Relaxed structures from a DFT study of these cases:
- MoO2Cl2 adsorbed on a full inhibitor layer of butanal (bound by butanal → C4H7O* + ½ H2; 5.6 per nm²) on bare TiN(100)
- the reaction MoO2Cl2 → MoO2Cl* + Cl* at a full inhibitor layer of butanal (bound by butanal → C4H7O* + ½ H2; 5.6 per nm²) on bare TiN(100)
- the reaction [C4H7O]* + MoO2Cl2 → Cl* + [C4H7O]MoO2Cl* at a full inhibitor layer of butanal (bound by butanal → C4H7O* + ½ H2; 5.6 per nm²) on bare TiN(100)
- MoO2Cl2 adsorbed on a full inhibitor layer of butanal (bound by butanal → C4H7O* + ½ H2; 5.6 per nm²), less one molecule per cell, on bare TiN(100)

They can include metastable forms and reference structures, such as a clean host or a free molecule. Learned potentials proposed many of the starting structures, and made any amorphous part.

A slab (C40Cl2H70MoN80O12Ti80), relaxed in r2SCAN+rVV10 with the first 80 atoms held:
285
Lattice="13.3585 0 0 0 13.3585 0 0 0 27.5" pbc="T T F"
N 0 0 6
N 6.679 0 6
Ti 4.676 0.668 6
Ti 11.355 0.668 6
N 2.672 1.336 6
N 9.351 1.336 6
Ti 0.668 2.004 6
Ti 7.347 2.004 6
N 5.343 2.672 6
N 12.023 2.672 6
Ti 3.34 3.34 6
Ti 10.019 3.34 6
N 1.336 4.008 6
N 8.015 4.008 6
Ti 6.011 4.676 6
Ti 12.691 4.676 6
N 4.008 5.343 6
N 10.687 5.343 6
Ti 2.004 6.011 6
Ti 8.683 6.011 6
N 0 6.679 6
N 6.679 6.679 6
Ti 4.676 7.347 6
Ti 11.355 7.347 6
N 2.672 8.015 6
N 9.351 8.015 6
Ti 0.668 8.683 6
Ti 7.347 8.683 6
N 5.343 9.351 6
N 12.023 9.351 6
Ti 3.34 10.019 6
Ti 10.019 10.019 6
N 1.336 10.687 6
N 8.015 10.687 6
Ti 6.011 11.355 6
Ti 12.691 11.355 6
N 4.008 12.023 6
N 10.687 12.023 6
Ti 2.004 12.691 6
Ti 8.683 12.691 6
Ti 0 0 8.112
Ti 6.679 0 8.112
N 4.676 0.668 8.112
N 11.355 0.668 8.112
Ti 2.672 1.336 8.112
Ti 9.351 1.336 8.112
N 0.668 2.004 8.112
N 7.347 2.004 8.112
Ti 5.343 2.672 8.112
Ti 12.023 2.672 8.112
N 3.34 3.34 8.112
N 10.019 3.34 8.112
Ti 1.336 4.008 8.112
Ti 8.015 4.008 8.112
N 6.011 4.676 8.112
N 12.691 4.676 8.112
Ti 4.008 5.343 8.112
Ti 10.687 5.343 8.112
N 2.004 6.011 8.112
N 8.683 6.011 8.112
Ti 0 6.679 8.112
Ti 6.679 6.679 8.112
N 4.676 7.347 8.112
N 11.355 7.347 8.112
Ti 2.672 8.015 8.112
Ti 9.351 8.015 8.112
N 0.668 8.683 8.112
N 7.347 8.683 8.112
Ti 5.343 9.351 8.112
Ti 12.023 9.351 8.112
N 3.34 10.019 8.112
N 10.019 10.019 8.112
Ti 1.336 10.687 8.112
Ti 8.015 10.687 8.112
N 6.011 11.355 8.112
N 12.691 11.355 8.112
Ti 4.008 12.023 8.112
Ti 10.687 12.023 8.112
N 2.004 12.691 8.112
N 8.683 12.691 8.112
N 6.67 0 10.246
Ti 4.633 0.644 10.224
Ti 11.349 0.67 10.216
N 2.676 1.335 10.248
N 9.349 1.335 10.244
Ti 0.704 1.978 10.21
Ti 7.362 2.026 10.215
N 5.34 2.661 10.248
N 12.027 2.68 10.241
Ti 3.336 3.34 10.229
Ti 9.996 3.364 10.209
N 1.326 4.003 10.247
Ti 6.003 4.672 10.217
Ti 12.684 4.722 10.223
Ti 2.009 5.992 10.223
Ti 8.717 6.011 10.226
N 6.689 6.685 10.24
Ti 4.676 7.353 10.208
Ti 11.356 7.35 10.248
N 2.665 8.025 10.239
Ti 0.623 8.656 10.211
Ti 7.354 8.721 10.227
Ti 3.381 10.049 10.216
Ti 10.025 9.989 10.236
N 1.34 10.683 10.249
Ti 6.005 11.324 10.225
Ti 12.684 11.36 10.226
N 10.682 12.016 10.236
Ti 2.009 12.711 10.221
Ti 8.679 12.666 10.222
N 8.008 4.019 10.265
N 4.007 5.343 10.257
N 10.691 5.352 10.264
N 0.002 6.681 10.272
N 9.35 8.012 10.276
N 5.349 9.345 10.268
N 12.019 9.352 10.274
N 8.021 10.688 10.268
N 4.011 12.021 10.272
N 13.354 13.353 10.261
Ti 6.686 0.001 12.211
N 0.647 1.987 12.24
Ti 12.019 2.665 12.21
Ti 6.663 6.667 12.207
Ti 2.685 8.015 12.205
Ti 1.327 10.701 12.217
Ti 10.684 12.046 12.221
N 4.691 0.671 12.331
N 11.331 0.685 12.322
Ti 9.338 1.345 12.31
N 7.322 1.988 12.286
Ti 5.341 2.693 12.261
N 3.338 3.341 12.294
N 10.043 3.346 12.267
Ti 1.349 3.987 12.321
N 6.025 4.678 12.315
N 12.692 4.67 12.277
N 2.024 6.011 12.313
N 8.662 6.001 12.296
N 4.669 7.342 12.285
N 11.364 7.354 12.318
N 0.691 8.701 12.302
N 7.342 8.678 12.29
N 3.327 10.013 12.324
N 10.025 10.027 12.31
N 6.027 11.357 12.299
N 12.693 11.371 12.323
N 1.991 12.65 12.298
N 8.68 12.708 12.326
Ti 13.324 0.021 12.464
Ti 8.005 4.017 12.463
Ti 3.994 5.358 12.521
Ti 9.345 8.016 12.535
Ti 2.673 1.301 12.57
Ti 10.708 5.33 12.569
Ti 0.016 6.688 12.569
Ti 5.356 9.325 12.574
Ti 12.032 9.366 12.578
Ti 8.017 10.7 12.589
Ti 4.033 11.998 12.586
O 2.502 1.247 14.309
O 8.213 3.662 14.337
O 13.175 0.219 14.384
O 4.185 5.302 14.351
O 10.783 5.326 14.377
O 0.266 6.741 14.37
O 9.13 7.886 14.36
O 5.3 9.159 14.369
O 12.058 9.452 14.382
O 8.048 10.778 14.392
O 4.191 12.029 14.404
H 7.897 1.026 14.747
H 4.134 2.696 14.684
C 9.097 2.765 14.714
Cl 0.994 3.648 14.732
C 8.909 1.417 14.816
H 7.325 6.953 14.754
H 10.089 3.164 14.949
H 2.164 7.245 15.013
H 1.906 12.206 15.067
H 9.903 12.903 15.137
C 4.9 3.226 15.248
C 4.925 4.566 15.175
C 8.242 7.366 15.204
H 10.94 0.966 15.291
C 1.244 6.718 15.286
H 3.006 9.639 15.442
H 4.084 0.375 15.51
C 9.943 0.577 15.51
H 11.293 6.948 15.495
C 4.413 12.7 15.544
C 11.06 5.887 15.559
C 4.922 8.849 15.609
C 11.833 9.857 15.628
C 0.013 13.043 15.608
H 11.288 10.801 15.712
C 7.916 11.163 15.662
H 6.211 1.636 15.805
H 5.578 5.152 15.82
H 7.208 11.98 15.815
Mo 1.294 1.462 15.856
C 1.269 12.512 15.894
C 3.709 9.129 16.102
H 5.709 8.391 16.206
H 12.498 12.969 16.249
C 5.648 2.448 16.281
C 1.161 6.006 16.415
C 8.406 7.318 16.53
H 9.264 9.797 16.459
H 7.313 3.801 16.615
H 0.236 5.47 16.594
H 12.758 8.239 16.569
H 5.226 11.119 16.646
H 10.828 4.166 16.729
C 11.051 5.227 16.722
C 12.208 9.166 16.712
C 8.581 10.608 16.683
C 4.931 12.163 16.657
H 4.899 1.942 16.896
H 9.331 7.721 16.932
C 9.711 0.59 17.018
Cl 12.675 2.229 17.001
H 6.641 6.221 16.958
H 3.177 6.298 17.021
H 2.6 4.651 17.101
H 1.199 10.798 17.099
O 2.294 1.569 17.193
C 6.565 3.25 17.186
C 1.502 11.848 17.223
H 8.698 0.264 17.258
C 2.312 5.693 17.304
H 9.849 1.603 17.402
H 2.577 11.84 17.405
C 7.41 6.78 17.496
H 2.344 8.319 17.503
C 3.269 8.908 17.51
H 10.418 13.299 17.54
H 5.993 3.968 17.779
H 7.088 2.591 17.882
H 2.972 9.878 17.921
C 5.08 12.916 17.946
H 6.075 0.023 18.004
H 4.36 0.378 17.978
C 11.388 5.875 18.035
H 12.359 6.378 17.961
H 6.891 7.614 17.978
H 4.619 7.309 18.127
C 11.868 9.575 18.109
H 11.665 10.651 18.144
C 8.446 11.044 18.105
H 8.565 5.073 18.183
H 7.698 11.839 18.179
H 10.671 6.673 18.259
H 13.06 12.465 18.309
H 10.93 9.087 18.41
H 9.391 11.487 18.44
C 0.785 12.433 18.436
C 4.289 8.296 18.452
H 5.17 8.935 18.527
H 1.12 0.088 18.647
C 8.014 5.916 18.599
C 1.993 5.815 18.792
H 7.111 9.495 18.833
H 0.551 9.611 18.861
H 12.179 4.116 19.018
H 8.815 9.101 19.014
H 1.179 5.137 19.06
H 1.684 6.829 19.055
C 12.938 9.193 19.128
C 8.089 9.915 19.068
C 11.431 4.89 19.196
H 8.705 6.498 19.213
H 13.047 8.108 19.175
H 5.592 11.195 19.174
H 3.881 11.613 19.21
C 4.889 12.03 19.174
H 10.468 4.39 19.325
H 7.234 5.528 19.257
H 0.99 11.82 19.316
H 2.859 5.56 19.405
H 3.869 8.195 19.454
H 11.673 5.397 20.132
H 12.677 9.548 20.126
H 8.063 10.275 20.098
H 5.046 12.599 20.092

A slab (C40H70N80O10Ti80), relaxed in r2SCAN+rVV10 with the first 80 atoms held:
280
Lattice="13.3585 0 0 0 13.3585 0 0 0 27.5" pbc="T T F"
N 0 0 6
N 6.679 0 6
Ti 4.676 0.668 6
Ti 11.355 0.668 6
N 2.672 1.336 6
N 9.351 1.336 6
Ti 0.668 2.004 6
Ti 7.347 2.004 6
N 5.343 2.672 6
N 12.023 2.672 6
Ti 3.34 3.34 6
Ti 10.019 3.34 6
N 1.336 4.008 6
N 8.015 4.008 6
Ti 6.011 4.676 6
Ti 12.691 4.676 6
N 4.008 5.343 6
N 10.687 5.343 6
Ti 2.004 6.011 6
Ti 8.683 6.011 6
N 0 6.679 6
N 6.679 6.679 6
Ti 4.676 7.347 6
Ti 11.355 7.347 6
N 2.672 8.015 6
N 9.351 8.015 6
Ti 0.668 8.683 6
Ti 7.347 8.683 6
N 5.343 9.351 6
N 12.023 9.351 6
Ti 3.34 10.019 6
Ti 10.019 10.019 6
N 1.336 10.687 6
N 8.015 10.687 6
Ti 6.011 11.355 6
Ti 12.691 11.355 6
N 4.008 12.023 6
N 10.687 12.023 6
Ti 2.004 12.691 6
Ti 8.683 12.691 6
Ti 0 0 8.112
Ti 6.679 0 8.112
N 4.676 0.668 8.112
N 11.355 0.668 8.112
Ti 2.672 1.336 8.112
Ti 9.351 1.336 8.112
N 0.668 2.004 8.112
N 7.347 2.004 8.112
Ti 5.343 2.672 8.112
Ti 12.023 2.672 8.112
N 3.34 3.34 8.112
N 10.019 3.34 8.112
Ti 1.336 4.008 8.112
Ti 8.015 4.008 8.112
N 6.011 4.676 8.112
N 12.691 4.676 8.112
Ti 4.008 5.343 8.112
Ti 10.687 5.343 8.112
N 2.004 6.011 8.112
N 8.683 6.011 8.112
Ti 0 6.679 8.112
Ti 6.679 6.679 8.112
N 4.676 7.347 8.112
N 11.355 7.347 8.112
Ti 2.672 8.015 8.112
Ti 9.351 8.015 8.112
N 0.668 8.683 8.112
N 7.347 8.683 8.112
Ti 5.343 9.351 8.112
Ti 12.023 9.351 8.112
N 3.34 10.019 8.112
N 10.019 10.019 8.112
Ti 1.336 10.687 8.112
Ti 8.015 10.687 8.112
N 6.011 11.355 8.112
N 12.691 11.355 8.112
Ti 4.008 12.023 8.112
Ti 10.687 12.023 8.112
N 2.004 12.691 8.112
N 8.683 12.691 8.112
N 6.676 -0.001 10.239
Ti 4.664 0.646 10.234
Ti 11.365 0.659 10.214
N 2.674 1.341 10.234
N 9.351 1.331 10.241
Ti 0.671 1.985 10.221
Ti 7.347 2.023 10.218
N 5.338 2.662 10.249
N 12.023 2.677 10.224
Ti 3.351 3.36 10.221
Ti 10.002 3.353 10.206
N 1.329 4.003 10.246
Ti 6.012 4.659 10.224
Ti 12.681 4.714 10.208
Ti 2.013 6.004 10.23
Ti 8.715 6.012 10.225
N 6.689 6.685 10.247
Ti 4.671 7.35 10.222
Ti 11.355 7.357 10.238
Ti 0.638 8.668 10.223
Ti 7.359 8.725 10.224
Ti 3.371 10.043 10.22
Ti 10.025 9.99 10.233
N 1.336 10.678 10.238
Ti 6.002 11.333 10.226
Ti 12.686 11.361 10.223
N 10.681 12.015 10.235
Ti 1.992 12.692 10.226
Ti 8.674 12.668 10.219
N 8.014 4.014 10.262
N 4.012 5.347 10.263
N 10.69 5.351 10.263
N 0.003 6.685 10.276
N 2.668 8.026 10.257
N 9.349 8.012 10.279
N 5.346 9.346 10.267
N 12.021 9.352 10.273
N 8.019 10.691 10.269
N 4.006 12.026 10.269
N -0.001 13.355 10.264
Ti 2.661 1.33 12.218
Ti 12.036 2.651 12.192
N 12.688 4.658 12.239
Ti 6.664 6.669 12.224
Ti 1.324 10.698 12.212
Ti 10.694 12.04 12.217
Ti 6.667 13.357 12.215
N 4.669 0.673 12.348
N 11.345 0.675 12.326
Ti 9.334 1.338 12.296
N 0.665 2.004 12.333
N 7.328 1.983 12.297
Ti 5.348 2.686 12.314
N 3.316 3.324 12.311
N 10.048 3.336 12.256
Ti 1.335 4.014 12.297
N 6.042 4.681 12.31
N 2.037 6.017 12.311
N 8.677 5.992 12.291
N 4.679 7.333 12.3
N 11.363 7.352 12.322
Ti 2.695 8.011 12.271
N 0.679 8.694 12.336
N 7.335 8.694 12.285
N 3.32 10.034 12.291
N 10.021 10.022 12.312
N 6.013 11.363 12.323
N 12.691 11.362 12.31
N 1.993 12.692 12.32
N 8.687 12.708 12.315
Ti 8.023 4.003 12.427
Ti 4 5.341 12.444
Ti 10.715 5.319 12.528
Ti 0.002 6.695 12.458
Ti 9.339 8.013 12.52
Ti 5.365 9.365 12.475
Ti 13.345 0.01 12.575
Ti 12.028 9.362 12.586
Ti 8.032 10.717 12.574
Ti 3.992 12.027 12.58
O 8.242 3.631 14.344
O 0.179 6.328 14.327
O 9.033 7.818 14.341
O 5.159 9.163 14.325
O 4.192 5.083 14.353
O 10.832 5.236 14.357
O 12.005 9.412 14.398
O 8.1 10.828 14.389
O 3.993 12.043 14.406
O 13.282 13.354 14.395
C 9.137 2.735 14.685
H 12.907 3.76 14.693
H 7.979 0.957 14.773
C 8.975 1.384 14.808
H 3.923 2.438 14.804
C 5.069 4.215 14.814
C 0.938 5.339 14.758
H 10.136 3.137 14.874
C 0.585 4.029 14.877
H 2.681 9.75 14.901
C 4.901 2.874 14.982
H 1.954 5.619 15.046
H 8.656 5.903 14.974
C 4.296 8.435 15.027
H 1.53 2.111 15.1
H 6.039 4.635 15.093
C 8.365 6.944 15.106
H 10.032 12.895 15.077
H 11.032 0.976 15.189
C 3.022 8.793 15.29
H 4.712 7.511 15.429
C 10.054 0.566 15.459
H 1.807 11.995 15.542
H 5.944 1.092 15.607
C 1.435 3.062 15.643
C 11.027 5.648 15.607
C 11.53 9.228 15.628
H 2.438 3.483 15.748
H 11.023 6.728 15.737
H 10.537 8.781 15.664
C 7.741 10.657 15.657
C 4.181 12.426 15.669
C 0.036 13.07 15.69
H 6.685 10.432 15.783
H 3.95 0.117 15.866
C 5.831 2.139 15.905
H 6.818 2.597 15.855
H 1.234 7.747 15.857
C 7.431 7.262 16.016
H 7.138 8.299 16.14
C 1.046 12.374 16.217
H 12.596 0.115 16.309
C 2.152 8.128 16.316
H 4.748 10.565 16.403
H 11.25 3.758 16.499
H 3.234 6.239 16.536
H 9.625 10.935 16.542
H 13.161 10.048 16.637
C 4.586 11.609 16.649
C 11.218 4.834 16.653
C 12.192 9.571 16.738
C 8.572 10.719 16.705
H 7.317 5.272 16.76
H 5.795 6.152 16.865
C 9.883 0.544 16.977
H 13.201 2.385 16.963
C 0.862 2.771 17.03
C 6.883 6.255 16.976
H 1.807 8.916 16.996
C 2.832 7.048 17.15
H 8.885 0.191 17.239
C 5.32 2.208 17.348
H 10.005 1.551 17.387
H 4.302 1.819 17.432
H 10.605 13.238 17.459
H 1.466 2.024 17.552
H 0.836 3.683 17.631
H 5.298 3.248 17.683
H 3.663 7.466 17.726
C 1.225 12.113 17.674
H 1.426 11.043 17.818
H 2.121 6.609 17.854
H 5.959 1.638 18.026
H 10.793 8.642 18.035
H 2.147 12.607 18.006
C 11.38 5.321 18.054
H 11.148 6.389 18.093
C 11.669 9.295 18.109
H 7.052 10.174 18.081
C 8.131 10.36 18.087
C 4.863 12.039 18.051
H 5.941 12.213 18.165
H 12.5 12.055 18.265
H 4.386 13.001 18.256
H 12.426 5.222 18.375
C 7.18 6.641 18.427
H 8.593 9.402 18.364
H 13.27 0.261 18.529
H 8.255 6.742 18.588
H 13.12 7.746 18.569
H 11.314 10.218 18.587
C 0.071 12.54 18.569
H 9.446 4.613 18.744
H 6.717 7.599 18.676
H 4.907 10.038 18.89
H 10.773 3.492 19.05
C 10.497 4.549 19.034
C 12.729 8.665 19.012
H 7.973 12.334 18.997
H 6.797 5.89 19.122
H 3.355 10.844 19.072
C 4.434 11.003 19.089
H 0.212 9.349 19.152
C 8.479 11.382 19.167
H 9.552 11.584 19.184
H 0.269 12.272 19.608
H 12.324 8.427 19.997
H 10.596 4.935 20.051
H 4.718 11.312 20.096
H 8.191 11.017 20.155

A slab (C40Cl2H70MoN80O12Ti80), relaxed in r2SCAN+rVV10 with the first 80 atoms held:
285
Lattice="13.3585 0 0 0 13.3585 0 0 0 27.5" pbc="T T F"
N 0 0 6
N 6.679 0 6
Ti 4.676 0.668 6
Ti 11.355 0.668 6
N 2.672 1.336 6
N 9.351 1.336 6
Ti 0.668 2.004 6
Ti 7.347 2.004 6
N 5.343 2.672 6
N 12.023 2.672 6
Ti 3.34 3.34 6
Ti 10.019 3.34 6
N 1.336 4.008 6
N 8.015 4.008 6
Ti 6.011 4.676 6
Ti 12.691 4.676 6
N 4.008 5.343 6
N 10.687 5.343 6
Ti 2.004 6.011 6
Ti 8.683 6.011 6
N 0 6.679 6
N 6.679 6.679 6
Ti 4.676 7.347 6
Ti 11.355 7.347 6
N 2.672 8.015 6
N 9.351 8.015 6
Ti 0.668 8.683 6
Ti 7.347 8.683 6
N 5.343 9.351 6
N 12.023 9.351 6
Ti 3.34 10.019 6
Ti 10.019 10.019 6
N 1.336 10.687 6
N 8.015 10.687 6
Ti 6.011 11.355 6
Ti 12.691 11.355 6
N 4.008 12.023 6
N 10.687 12.023 6
Ti 2.004 12.691 6
Ti 8.683 12.691 6
Ti 0 0 8.112
Ti 6.679 0 8.112
N 4.676 0.668 8.112
N 11.355 0.668 8.112
Ti 2.672 1.336 8.112
Ti 9.351 1.336 8.112
N 0.668 2.004 8.112
N 7.347 2.004 8.112
Ti 5.343 2.672 8.112
Ti 12.023 2.672 8.112
N 3.34 3.34 8.112
N 10.019 3.34 8.112
Ti 1.336 4.008 8.112
Ti 8.015 4.008 8.112
N 6.011 4.676 8.112
N 12.691 4.676 8.112
Ti 4.008 5.343 8.112
Ti 10.687 5.343 8.112
N 2.004 6.011 8.112
N 8.683 6.011 8.112
Ti 0 6.679 8.112
Ti 6.679 6.679 8.112
N 4.676 7.347 8.112
N 11.355 7.347 8.112
Ti 2.672 8.015 8.112
Ti 9.351 8.015 8.112
N 0.668 8.683 8.112
N 7.347 8.683 8.112
Ti 5.343 9.351 8.112
Ti 12.023 9.351 8.112
N 3.34 10.019 8.112
N 10.019 10.019 8.112
Ti 1.336 10.687 8.112
Ti 8.015 10.687 8.112
N 6.011 11.355 8.112
N 12.691 11.355 8.112
Ti 4.008 12.023 8.112
Ti 10.687 12.023 8.112
N 2.004 12.691 8.112
N 8.683 12.691 8.112
N 6.671 0.001 10.247
Ti 4.638 0.647 10.233
Ti 11.359 0.686 10.218
Ti 0.676 1.965 10.208
Ti 7.36 2.027 10.22
N 5.341 2.66 10.249
Ti 3.347 3.335 10.228
Ti 10.017 3.35 10.223
N 1.326 4.004 10.246
Ti 6.001 4.669 10.216
Ti 12.661 4.711 10.219
Ti 2.012 6.006 10.217
Ti 8.717 6.007 10.226
N 6.69 6.685 10.239
Ti 4.677 7.353 10.209
Ti 11.357 7.353 10.244
N 2.666 8.028 10.237
Ti 0.623 8.659 10.209
Ti 7.353 8.724 10.224
Ti 3.38 10.047 10.216
Ti 10.022 9.986 10.23
N 1.34 10.683 10.245
Ti 6.004 11.327 10.227
Ti 12.683 11.36 10.22
N 10.681 12.019 10.238
Ti 2.008 12.715 10.226
Ti 8.677 12.669 10.226
N 2.673 1.338 10.259
N 9.351 1.335 10.253
N 12.029 2.679 10.254
N 8.014 4.015 10.268
N 4.007 5.343 10.257
N 10.686 5.351 10.265
N 0.001 6.681 10.262
N 9.348 8.011 10.274
N 5.348 9.347 10.268
N 12.018 9.351 10.268
N 8.02 10.69 10.268
N 4.008 12.025 10.271
N 13.354 13.347 10.26
Ti 6.688 -0.001 12.215
N 0.674 1.977 12.209
Ti 1.338 4.017 12.235
N 12.702 4.697 12.239
Ti 6.663 6.671 12.205
Ti 2.682 8.009 12.205
Ti 1.33 10.691 12.209
Ti 10.675 12.035 12.216
N 4.674 0.679 12.348
N 11.338 0.675 12.322
Ti 9.347 1.351 12.323
N 7.323 1.985 12.291
Ti 5.336 2.684 12.271
N 3.322 3.345 12.304
N 10.05 3.34 12.274
N 6.027 4.678 12.309
N 2.022 6.008 12.306
N 8.659 6.001 12.295
N 4.668 7.343 12.287
N 11.364 7.357 12.311
N 0.69 8.693 12.307
N 7.339 8.68 12.288
N 3.321 10.014 12.315
N 10.024 10.027 12.309
N 12.686 11.344 12.291
N 6.022 11.361 12.3
N 1.991 12.671 12.32
N 8.68 12.709 12.33
Ti 12.059 2.658 12.351
Ti 2.627 1.344 12.522
Ti 7.995 4.017 12.468
Ti 3.998 5.353 12.51
Ti 9.344 8.021 12.526
Ti 13.322 13.331 12.537
Ti 10.699 5.331 12.562
Ti 0.007 6.678 12.558
Ti 5.352 9.335 12.564
Ti 12.035 9.362 12.576
Ti 8.014 10.7 12.591
Ti 4.012 12.02 12.568
O 8.197 3.662 14.334
O 4.228 5.264 14.341
O 2.348 1.476 14.362
O 10.755 5.338 14.364
O 0.254 6.561 14.357
O 9.132 7.906 14.354
O 5.292 9.163 14.362
O 12.087 9.425 14.38
O 8.044 10.788 14.39
O 4.141 12.033 14.385
O 13.169 13.251 14.361
Cl 12.79 2.908 14.631
H 4.182 2.661 14.693
C 9.102 2.794 14.732
H 7.344 6.942 14.749
H 7.969 1.003 14.754
C 8.962 1.439 14.837
H 10.073 3.227 14.979
C 5.003 4.53 15.131
H 2.142 6.931 15.092
C 4.974 3.19 15.222
C 1.251 6.311 15.225
C 8.248 7.384 15.199
H 1.879 12.082 15.184
H 9.999 12.961 15.226
H 11.006 1.05 15.317
H 2.908 9.433 15.334
H 4.238 0.404 15.459
C 4.436 12.697 15.51
C 10.02 0.649 15.559
C 11.001 5.846 15.574
H 11.048 6.933 15.583
C 4.866 8.761 15.558
C 11.955 9.796 15.65
H 5.69 5.115 15.74
C 7.943 11.16 15.668
C 0.011 13.011 15.674
H 6.318 1.626 15.791
H 11.514 10.786 15.79
H 7.192 11.93 15.855
Mo 1.427 1.295 15.985
C 3.611 8.929 15.998
C 1.293 12.487 16.011
C 1.209 5.37 16.174
H 5.647 8.32 16.177
C 5.731 2.423 16.26
H 0.31 4.773 16.277
H 12.484 12.943 16.298
H 9.4 9.868 16.394
C 8.402 7.361 16.526
H 12.743 8.06 16.512
H 7.369 3.805 16.624
H 11.185 4.039 16.64
H 5.054 11.033 16.596
C 4.892 12.106 16.623
C 11.192 5.123 16.685
C 12.298 9.035 16.698
C 8.683 10.639 16.654
H 4.985 1.902 16.867
H 2.709 4.068 16.923
H 3.182 5.75 16.86
H 9.314 7.789 16.933
H 6.661 6.225 16.96
C 9.802 0.712 17.07
C 2.345 5.088 17.098
C 6.617 3.243 17.179
H 1.131 10.754 17.162
H 8.798 0.374 17.334
O 2.534 1.362 17.26
H 2.25 7.923 17.28
C 1.502 11.774 17.326
H 9.922 1.741 17.418
C 3.122 8.584 17.366
C 7.423 6.799 17.494
H 2.579 11.695 17.484
H 10.527 0.098 17.608
Cl 13.131 2.127 17.566
H 6.023 3.954 17.759
H 2.731 9.501 17.819
H 7.137 2.593 17.887
H 4.558 7.047 17.936
C 5.151 12.817 17.917
H 6.172 13.224 17.933
H 4.482 0.316 18.008
C 11.55 5.759 17.995
H 12.605 6.063 17.96
H 6.889 7.615 17.991
H 8.61 5.101 18.123
H 10.982 6.688 18.125
C 12.024 9.44 18.111
C 8.572 11.052 18.084
H 11.889 10.526 18.164
H 7.837 11.855 18.18
C 4.143 7.983 18.316
H 11.063 9.008 18.427
H 9.528 11.474 18.416
H 13.127 12.501 18.445
H 4.973 8.674 18.483
C 1.959 5.2 18.573
C 8.075 5.938 18.57
C 0.841 12.348 18.574
H 1.154 4.501 18.807
H 1.619 6.21 18.817
H 7.219 9.505 18.779
H 0.708 9.388 18.859
H 1.272 13.308 18.851
H 8.918 9.09 18.967
C 8.2 9.91 19.029
H 12.009 3.972 19.121
H 8.796 6.523 19.146
H 13.167 7.895 19.11
C 13.086 8.984 19.108
H 5.627 11.032 19.061
C 4.971 11.902 19.126
C 11.366 4.849 19.204
H 2.809 4.963 19.216
H 3.944 11.537 19.196
H 10.337 4.499 19.295
H 7.331 5.545 19.265
H 3.684 7.775 19.283
H 0.977 11.658 19.408
H 11.625 5.374 20.126
H 12.834 9.304 20.12
H 8.173 10.256 20.064
H 5.202 12.428 20.054
